Relaxed structures from a DFT study of the reaction O-H* + SiMe3(NMe2) → O-SiMe3* + HNMe2 (first ligand exchange) on hydroxylated monoclinic ZrO2(001), with 7.5 bridging OH per nm²

They can include metastable forms and reference structures, such as a clean host or a free molecule. Learned potentials proposed many of the starting structures, and made any amorphous part.

A slab (C3H24O72SiZr32), relaxed in r2SCAN+rVV10 with the first 36 atoms held:
132
Lattice="10.2553 0 0 0 10.4642 0 0 0 30" pbc="T T F"
H 3.344 1.965 6.001
H 8.471 1.965 6.001
H 3.344 7.197 6
H 8.47 7.197 6.002
O 3.894 1.322 6.456
O 9.021 1.323 6.457
O 3.893 6.554 6.456
O 9.021 6.554 6.457
H 0.603 0.282 6.557
H 5.73 0.278 6.562
H 0.602 5.511 6.561
H 5.73 5.51 6.561
O 4.349 3.903 6.783
O 9.478 3.904 6.783
O 4.349 9.136 6.783
O 9.477 9.136 6.783
O 1.222 0.825 7.076
O 6.349 0.824 7.077
O 1.222 6.057 7.077
O 6.349 6.056 7.077
Zr 3.026 5.014 7.702
Zr 8.153 5.014 7.702
Zr 3.026 10.246 7.702
Zr 8.154 10.246 7.702
Zr 5.121 2.435 7.93
Zr 10.249 2.435 7.93
Zr 5.122 7.667 7.93
Zr 10.249 7.667 7.93
O 1.74 3.493 8.247
O 6.868 3.492 8.246
O 1.74 8.725 8.247
O 6.868 8.724 8.246
O 3.649 1.244 9.036
O 8.777 1.244 9.037
O 3.649 6.476 9.036
O 8.777 6.476 9.037
O 4.07 3.925 9.338
O 9.197 3.925 9.338
O 4.068 9.156 9.339
O 9.197 9.157 9.339
O 0.861 1.639 9.845
O 5.988 1.639 9.845
O 0.86 6.872 9.845
O 5.988 6.873 9.846
Zr 2.497 2.8 10.24
Zr 7.624 2.8 10.24
Zr 2.495 8.032 10.241
Zr 7.625 8.031 10.241
Zr 4.759 0.222 10.675
Zr 9.887 0.223 10.676
Zr 4.758 5.456 10.676
Zr 9.885 5.455 10.676
O 1.312 4.283 10.993
O 6.442 4.287 10.991
O 1.313 9.514 10.997
O 6.441 9.512 10.994
O 3.188 1.335 11.626
O 8.316 1.337 11.628
O 3.187 6.569 11.628
O 8.315 6.569 11.629
O 3.66 3.877 11.919
O 8.788 3.879 11.921
O 3.659 9.11 11.927
O 8.79 9.109 11.924
O 0.401 0.925 12.57
O 5.529 0.921 12.565
O 0.401 6.158 12.569
O 5.526 6.157 12.574
Zr 2.093 4.994 12.874
Zr 7.22 4.993 12.877
Zr 2.093 10.226 12.88
Zr 7.22 10.223 12.876
Zr 4.351 2.42 13.308
Zr 9.474 2.424 13.312
Zr 4.347 7.658 13.316
Zr 9.476 7.655 13.316
O 6.013 3.541 13.673
O 0.881 3.552 13.685
O 0.884 8.78 13.692
O 6.006 8.785 13.691
O 2.773 1.304 14.219
O 7.894 1.294 14.221
O 2.769 6.53 14.224
O 7.896 6.528 14.226
O 3.217 3.984 14.498
O 8.342 3.982 14.502
O 3.216 9.224 14.514
O 8.341 9.212 14.504
O 5.071 1.766 15.329
O 10.194 1.777 15.325
O 5.062 7.014 15.34
O 10.204 6.996 15.339
Zr 1.719 2.78 15.607
Zr 6.847 2.78 15.609
Zr 1.719 8.015 15.622
Zr 6.843 8.017 15.616
Zr 3.811 5.442 15.848
Zr 3.796 0.228 15.872
Zr 8.933 0.219 15.857
Zr 8.931 5.447 15.861
O 0.517 4.439 16.427
O 5.68 4.472 16.36
O 0.509 9.664 16.417
O 5.634 9.66 16.428
O 2.356 1.249 16.752
O 7.598 1.318 16.787
H 1.154 5.085 16.799
H 6.295 5.086 16.809
O 2.447 6.52 16.785
O 7.582 6.541 16.788
H 1.137 10.303 16.819
H 6.245 10.233 16.927
O 3.034 3.824 17.046
O 8.096 3.886 17.083
O 2.974 9.109 17.093
O 8.085 9.122 17.081
H 8.641 3.237 17.536
H 3.557 8.465 17.504
H 8.629 8.481 17.545
H 5.344 2.092 18.219
Si 3.328 3.508 18.65
H 3.964 1.105 18.77
C 4.485 2.058 18.895
H 5.121 5.221 18.968
H 1.211 2.304 19.073
H 3.506 5.924 19.205
H 1.024 4.034 19.404
C 4.123 5.039 19.377
C 1.701 3.182 19.501
H 4.893 2.072 19.91
H 4.243 4.926 20.458
H 1.847 2.991 20.567
